Relaxed surfaces of MgAl2O4 (Fd-3m)

Miller indices refer to the conventional cell with roughly a = 8.1 Å. A slab's termination, or an adsorbate's site, needn't be the most stable one. Unless it was free, the lattice is the bulk crystal's, which may come from another functional.

A (100) slab (48 Al, 24 Mg and 96 O atoms), relaxed in r2SCAN:
168
Lattice="8.0846 0 0 0 16.1691 0 0 0 26.4469" pbc="T T F"
O 6.258 2.263 8.011
O 8.01 4.015 7.967
O 2.083 6.173 7.967
O 3.835 7.926 8.011
O 6.258 10.348 8.011
O 8.01 12.1 7.967
O 2.083 14.258 7.967
O 3.835 16.01 8.011
O 0.179 0.1 8.201
O 1.829 2.005 8.201
Mg 2.002 4.096 8.186
O 4.094 4.27 8.201
O 5.999 5.919 8.201
Mg 0.006 6.093 8.186
O 0.179 8.184 8.201
O 1.829 10.089 8.201
Mg 2.002 12.181 8.186
O 4.094 12.354 8.201
O 5.999 14.004 8.201
Mg 0.006 14.177 8.186
Al 2.059 0.016 8.27
Al 8.034 2.089 8.27
Al 6.083 4.04 8.27
Al 4.01 6.149 8.27
Al 2.059 8.1 8.27
Al 8.034 10.173 8.27
Al 6.083 12.124 8.27
Al 4.01 14.234 8.27
Mg 5.046 1.052 8.938
Mg 5.046 9.137 8.938
O 1.906 0.173 10.094
O 0.102 1.931 10.094
O 5.925 4.192 10.094
O 4.167 5.996 10.094
O 1.906 8.258 10.094
O 0.102 10.016 10.094
O 5.925 12.277 10.094
O 4.167 14.081 10.094
Al 8.051 0.05 10.176
Al 2.041 2.054 10.176
O 3.957 2.142 10.228
O 2.162 3.937 10.199
Al 4.044 4.057 10.176
Al 6.048 6.132 10.176
O 7.931 6.252 10.198
O 6.135 8.048 10.227
Al 8.051 8.135 10.176
Al 2.041 10.139 10.176
O 3.957 10.226 10.228
O 2.162 12.021 10.199
Al 4.044 12.142 10.176
Al 6.048 14.216 10.176
O 7.931 14.337 10.198
O 6.135 16.132 10.227
Mg 7.077 3.083 11.18
Mg 3.016 7.106 11.18
Mg 7.077 11.167 11.18
Mg 3.016 15.191 11.18
O 2.132 2.177 12.057
O 3.921 3.967 12.057
Al 2.002 4.096 12.128
Al 0.006 6.093 12.129
O 6.171 6.222 12.057
O 7.961 8.012 12.057
O 2.132 10.262 12.057
O 3.921 12.051 12.057
Al 2.002 12.181 12.128
Al 0.006 14.177 12.129
O 6.171 14.307 12.057
O 7.961 16.096 12.057
Al 6.045 0.053 12.152
Al 4.047 2.051 12.152
Al 6.045 8.138 12.152
Al 4.047 10.136 12.152
O 4.144 0.15 12.277
O 5.949 1.955 12.277
O 0.109 4.199 12.272
O 1.899 5.99 12.272
O 4.144 8.234 12.277
O 5.949 10.039 12.277
O 0.109 12.284 12.272
O 1.899 14.074 12.272
Mg 1.004 1.052 13.169
Mg 5.046 5.095 13.169
Mg 1.004 9.137 13.169
Mg 5.046 13.179 13.169
O 5.949 0.15 14.062
O 4.144 1.955 14.062
O 1.899 4.199 14.067
O 0.109 5.99 14.067
O 5.949 8.234 14.062
O 4.144 10.039 14.062
O 1.899 12.284 14.067
O 0.109 14.074 14.067
Al 4.047 0.053 14.187
Al 6.045 2.051 14.186
Al 0.006 4.096 14.21
Al 2.002 6.093 14.21
Al 4.047 8.138 14.187
Al 6.045 10.136 14.186
Al 0.006 12.181 14.21
Al 2.002 14.177 14.21
O 7.961 2.177 14.281
O 6.171 3.967 14.281
O 3.921 6.222 14.282
O 2.132 8.012 14.282
O 7.961 10.262 14.281
O 6.171 12.051 14.281
O 3.921 14.307 14.282
O 2.132 16.096 14.282
Mg 3.016 3.083 15.159
Mg 7.077 7.106 15.159
Mg 3.016 11.167 15.159
Mg 7.077 15.191 15.159
O 6.136 2.142 16.111
O 7.931 3.937 16.14
O 2.162 6.252 16.14
O 3.957 8.048 16.112
O 6.136 10.226 16.111
O 7.931 12.021 16.14
O 2.162 14.337 16.14
O 3.957 16.132 16.112
Al 2.041 0.05 16.163
O 0.102 0.173 16.245
O 1.906 1.931 16.245
Al 8.051 2.054 16.163
Al 6.048 4.057 16.163
O 4.167 4.192 16.245
O 5.925 5.996 16.245
Al 4.044 6.132 16.163
Al 2.041 8.135 16.163
O 0.102 8.258 16.245
O 1.906 10.016 16.245
Al 8.051 10.139 16.163
Al 6.048 12.142 16.163
O 4.167 12.277 16.245
O 5.925 14.081 16.245
Al 4.044 14.216 16.163
Mg 5.046 1.052 17.401
Mg 5.046 9.137 17.401
Al 8.034 0.016 18.069
O 1.829 0.1 18.138
O 0.179 2.005 18.138
Al 2.059 2.089 18.069
Al 4.01 4.04 18.069
O 5.999 4.27 18.138
O 4.094 5.919 18.138
Al 6.083 6.149 18.069
Al 8.034 8.1 18.069
O 1.829 8.184 18.138
O 0.179 10.089 18.138
Al 2.059 10.173 18.069
Al 4.01 12.124 18.069
O 5.999 12.354 18.138
O 4.094 14.004 18.138
Al 6.083 14.234 18.069
Mg 0.006 4.096 18.153
Mg 2.002 6.093 18.153
Mg 0.006 12.181 18.153
Mg 2.002 14.177 18.153
O 3.835 2.263 18.328
O 6.258 7.926 18.328
O 3.835 10.348 18.328
O 6.258 16.01 18.328
O 2.083 4.015 18.372
O 8.01 6.173 18.372
O 2.083 12.1 18.372
O 8.01 14.258 18.372
